Relaxed surfaces of Mg3Mn2Ge2Te7 (P3m1)

Miller indices refer to the conventional cell with roughly a = 4.4 Å, c = 25.6 Å. A slab's termination, or an adsorbate's site, needn't be the most stable one. Unless it was free, the lattice is the bulk crystal's, which may come from another functional.

A (11-20) slab (12 Ge, 18 Mg, 12 Mn and 42 Te atoms), relaxed in r2SCAN with the first 28 atoms held:
84
Lattice="7.6672 0 0 0.0424 25.8511 0 0 0 25.4177" pbc="T T F"
Te 7.666 0.165 11.599
Mg 2.558 1.276 11.599
Te 2.556 4.071 11.599
Mg 5.115 5.091 11.599
Te 5.114 7.898 11.599
Mn 7.665 8.839 11.599
Te 7.68 11.574 11.599
Mn 2.569 12.514 11.599
Te 2.584 15.25 11.599
Mg 5.144 16.267 11.599
Te 5.154 19.076 11.599
Ge 0.049 20.422 11.599
Te 2.599 22.463 11.599
Ge 5.161 23.852 11.599
Te 3.832 0.165 13.819
Mg 6.391 1.276 13.819
Te 6.39 4.071 13.819
Mg 1.282 5.091 13.819
Te 1.28 7.898 13.819
Mn 3.831 8.839 13.819
Te 3.846 11.574 13.819
Mn 6.403 12.514 13.819
Te 6.418 15.25 13.819
Mg 1.31 16.267 13.819
Te 1.32 19.076 13.819
Ge 3.883 20.422 13.819
Te 6.433 22.463 13.819
Ge 1.328 23.852 13.819
Te 2.426 4.299 6.805
Te 2.466 15.376 6.849
Te 5.008 8.06 6.927
Te 7.585 11.697 6.942
Te 0.132 0.107 7.12
Te 4.971 19.201 7.145
Te 2.57 22.477 7.327
Mg 2.284 1.693 7.523
Mg 4.783 5.417 7.543
Ge 7.332 20.461 7.507
Ge 4.774 23.985 7.508
Mn 2.198 12.858 7.714
Mg 4.781 16.524 7.663
Mn 7.25 9.196 7.802
Ge 1.168 24.099 9.07
Mg 1.339 5.077 9.24
Mg 1.363 16.217 9.244
Te 3.92 0.278 9.262
Mg 6.543 1.287 9.281
Te 6.401 4.102 9.319
Mn 3.905 8.823 9.277
Mn 6.477 12.47 9.274
Te 1.191 19.058 9.339
Ge 3.6 20.563 9.252
Te 6.389 22.516 9.295
Te 1.331 7.893 9.401
Te 3.887 11.572 9.389
Te 6.446 15.214 9.367
Te 5.166 7.894 16.017
Te 0.054 11.573 16.029
Mg 2.71 1.287 16.138
Te 2.568 4.102 16.099
Mn 0.072 8.824 16.141
Mn 2.645 12.47 16.144
Te 2.614 15.215 16.05
Te 5.025 19.06 16.08
Te 2.555 22.515 16.123
Te 0.087 0.278 16.155
Mg 5.172 5.078 16.177
Mg 5.197 16.218 16.174
Ge 7.435 20.564 16.168
Ge 5.003 24.096 16.348
Mn 3.419 9.196 17.617
Mn 6.033 12.859 17.706
Mg 0.949 16.525 17.754
Mg 6.117 1.693 17.893
Mg 0.949 5.417 17.874
Ge 3.502 20.463 17.913
Ge 0.941 23.985 17.911
Te 6.405 22.476 18.093
Te 3.967 0.105 18.298
Te 1.141 19.201 18.274
Te 1.176 8.06 18.49
Te 3.753 11.698 18.476
Te 6.259 4.299 18.612
Te 6.301 15.378 18.568

A (11-21) slab (20 Ge, 30 Mg, 20 Mn and 70 Te atoms), relaxed in r2SCAN with the first 52 atoms held:
140
Lattice="7.6672 0 0 0.0848 51.8924 0 0 0 25.1919" pbc="T T F"
Te 2.584 14.814 10.662
Mg 5.144 15.827 10.749
Te 6.46 40.76 10.662
Mg 1.352 41.774 10.749
Te 5.154 18.626 10.989
Te 1.363 44.572 10.989
Ge 0.049 19.967 11.104
Ge 3.925 45.913 11.104
Te 2.599 22.001 11.279
Te 6.475 47.947 11.279
Ge 5.161 23.385 11.398
Ge 1.37 49.331 11.398
Te 7.708 25.541 11.583
Te 3.917 51.487 11.583
Mg 6.391 0.702 11.678
Mg 2.6 26.648 11.678
Te 6.39 3.487 11.917
Te 2.599 29.433 11.917
Mg 1.282 4.503 12.004
Mg 5.158 30.449 12.004
Te 1.28 7.299 12.244
Te 5.156 33.245 12.244
Mn 3.831 8.237 12.325
Mn 7.707 34.183 12.325
Te 3.846 10.962 12.559
Mn 6.403 11.899 12.639
Te 7.722 36.908 12.559
Mn 2.612 37.845 12.639
Te 6.418 14.624 12.873
Te 2.627 40.57 12.873
Mg 1.31 15.638 12.96
Mg 5.186 41.584 12.96
Te 1.32 18.436 13.201
Te 5.196 44.382 13.201
Ge 3.883 19.777 13.316
Ge 0.092 45.724 13.316
Te 6.433 21.811 13.49
Te 2.642 47.757 13.49
Ge 1.328 23.195 13.609
Ge 5.203 49.141 13.609
Te 3.875 25.351 13.794
Te 0.083 51.297 13.794
Mg 2.558 0.512 13.889
Mg 6.433 26.458 13.889
Te 2.556 3.297 14.128
Te 6.432 29.243 14.128
Mg 5.115 4.313 14.216
Mg 1.324 30.259 14.216
Te 5.114 7.109 14.456
Mn 7.665 8.047 14.536
Te 1.323 33.056 14.456
Mn 3.874 33.993 14.536
Te 6.238 4 7.18
Te 2.446 29.946 7.18
Te 7.694 25.804 7.253
Te 3.903 51.75 7.253
Te 1.149 7.822 7.612
Te 5.025 33.768 7.612
Mg 6.051 1.336 7.806
Mg 2.26 27.282 7.806
Mg 0.898 5.125 7.984
Te 3.726 11.474 7.962
Mg 4.774 31.071 7.984
Te 7.602 37.42 7.962
Te 6.227 15.19 8.258
Te 2.436 41.136 8.258
Mn 3.388 8.894 8.573
Mn 7.264 34.841 8.573
Mn 5.992 12.592 8.832
Te 1.235 18.938 8.799
Mn 2.201 38.538 8.832
Te 5.111 44.884 8.799
Mg 0.91 16.247 9.076
Mg 4.786 42.193 9.076
Ge 3.59 20.232 9.348
Te 6.367 22.198 9.309
Ge 0.767 23.98 9.261
Ge 7.466 46.179 9.348
Te 2.576 48.145 9.309
Ge 4.643 49.926 9.261
Mg 2.459 0.926 9.382
Te 3.852 25.747 9.4
Mg 6.335 26.872 9.382
Te 7.728 51.693 9.4
Mg 5.165 4.668 9.636
Mg 1.374 30.614 9.636
Te 2.554 3.724 9.659
Te 6.43 29.67 9.659
Te 5.149 7.468 10.05
Mn 0.051 8.412 10.007
Te 1.358 33.415 10.05
Mn 3.927 34.359 10.007
Mn 2.617 12.081 10.339
Mn 6.493 38.027 10.339
Te 0.037 11.149 10.355
Te 3.913 37.095 10.355
Te 0.038 10.788 14.767
Te 3.914 36.734 14.767
Mn 2.639 11.642 14.949
Mn 6.515 37.588 14.949
Te 2.622 14.382 15.083
Te 6.498 40.329 15.083
Mg 5.195 15.382 15.307
Mg 1.404 41.329 15.307
Te 5.141 18.223 15.391
Te 1.349 44.17 15.391
Mg 6.207 0.779 15.637
Ge 7.642 19.639 15.583
Te 2.705 21.606 15.637
Mg 2.416 26.726 15.637
Ge 3.851 45.585 15.583
Te 6.581 47.552 15.637
Ge 5.31 23.03 15.726
Ge 1.519 48.976 15.726
Mg 0.901 4.488 15.985
Mg 4.777 30.434 15.985
Mn 3.353 8.296 16.121
Te 0.1 25.292 16.118
Mn 7.229 34.242 16.121
Te 3.976 51.239 16.118
Te 6.213 3.309 16.592
Mn 6.016 11.911 16.552
Te 2.422 29.256 16.592
Mn 2.225 37.858 16.552
Te 1.105 7.07 16.82
Te 4.981 33.016 16.82
Mg 0.981 15.537 16.908
Mg 4.857 41.484 16.908
Te 3.734 10.696 17.221
Te 7.61 36.642 17.221
Ge 3.618 19.469 17.332
Ge 7.494 45.415 17.332
Ge 1.095 23.092 17.537
Ge 4.971 49.039 17.537
Te 6.313 14.354 17.616
Te 1.273 18.156 17.642
Te 6.608 21.544 17.634
Te 2.522 40.3 17.616
Te 5.149 44.102 17.642
Te 2.816 47.49 17.634

A (11-22) slab (12 Ge, 18 Mg, 12 Mn and 42 Te atoms), relaxed in r2SCAN with the first 38 atoms held:
84
Lattice="7.6672 0 0 0.0424 26.2295 0 0 0 28.6859" pbc="T T F"
Mn 6.403 11.958 11.438
Te 0.041 25.64 11.535
Mg 2.558 0.506 11.723
Te 6.418 14.654 11.9
Mg 1.31 15.657 12.073
Te 2.556 3.261 12.196
Mg 5.115 4.266 12.369
Te 1.32 18.425 12.548
Te 5.114 7.033 12.844
Ge 3.883 19.752 12.776
Mn 7.665 7.96 13.003
Te 6.433 21.763 13.121
Ge 1.328 23.133 13.356
Te 7.68 10.655 13.466
Mn 2.569 11.582 13.625
Te 3.875 25.265 13.723
Mg 6.391 0.131 13.911
Te 2.584 14.278 14.088
Mg 5.144 15.281 14.26
Te 6.39 2.886 14.384
Mg 1.282 3.891 14.556
Te 5.154 18.049 14.736
Te 1.28 6.657 15.031
Ge 0.049 19.376 14.963
Mn 3.831 7.585 15.191
Te 2.599 21.388 15.309
Ge 5.161 22.757 15.544
Te 3.846 10.28 15.653
Mn 6.403 11.207 15.813
Te 0.041 24.889 15.91
Mg 2.6 25.984 16.098
Te 6.418 13.903 16.276
Mg 1.31 14.905 16.448
Te 2.556 2.51 16.571
Mg 5.115 3.515 16.744
Te 1.32 17.673 16.923
Te 5.114 6.281 17.219
Ge 3.883 19 17.151
Te 7.675 26.113 7.285
Te 2.391 4.067 7.522
Mg 2.173 1.355 7.923
Te 4.961 7.889 8.272
Mg 4.707 5.166 8.41
Te 7.508 11.535 9.003
Te 6.183 22.488 8.977
Ge 0.725 24.136 9.176
Mn 7.189 8.905 9.33
Te 3.851 25.96 9.403
Mg 6.298 0.866 9.474
Te 2.405 15.209 9.537
Mn 2.131 12.584 9.9
Te 6.37 3.64 9.963
Mg 1.313 4.585 10.016
Te 4.833 18.979 10.3
Mg 4.731 16.249 10.462
Te 1.295 7.351 10.666
Mn 3.862 8.303 10.705
Ge 7.13 20.474 10.675
Te 2.553 22.045 11.192
Ge 4.872 23.52 11.18
Te 3.842 10.999 11.29
Te 6.443 21.052 17.372
Mn 0.035 7.18 17.457
Ge 1.302 22.422 17.488
Te 0.054 9.917 17.848
Mg 6.191 26.075 17.878
Mn 2.649 10.782 18.09
Te 3.888 24.61 18.322
Mg 0.921 3.532 18.536
Te 2.634 13.515 18.475
Mg 5.223 14.457 18.751
Te 6.224 2.303 19.017
Mn 3.387 7.33 19.011
Te 5.236 17.29 19.014
Ge 0.104 18.638 19.195
Ge 5.002 22.318 19.443
Te 2.736 20.766 19.531
Te 1.156 6.02 19.634
Mn 6.07 10.937 19.729
Te 3.78 9.659 20.267
Mg 1.029 14.57 20.391
Te 6.367 13.303 20.987
Ge 3.769 18.571 20.998
Te 1.421 17.184 21.202
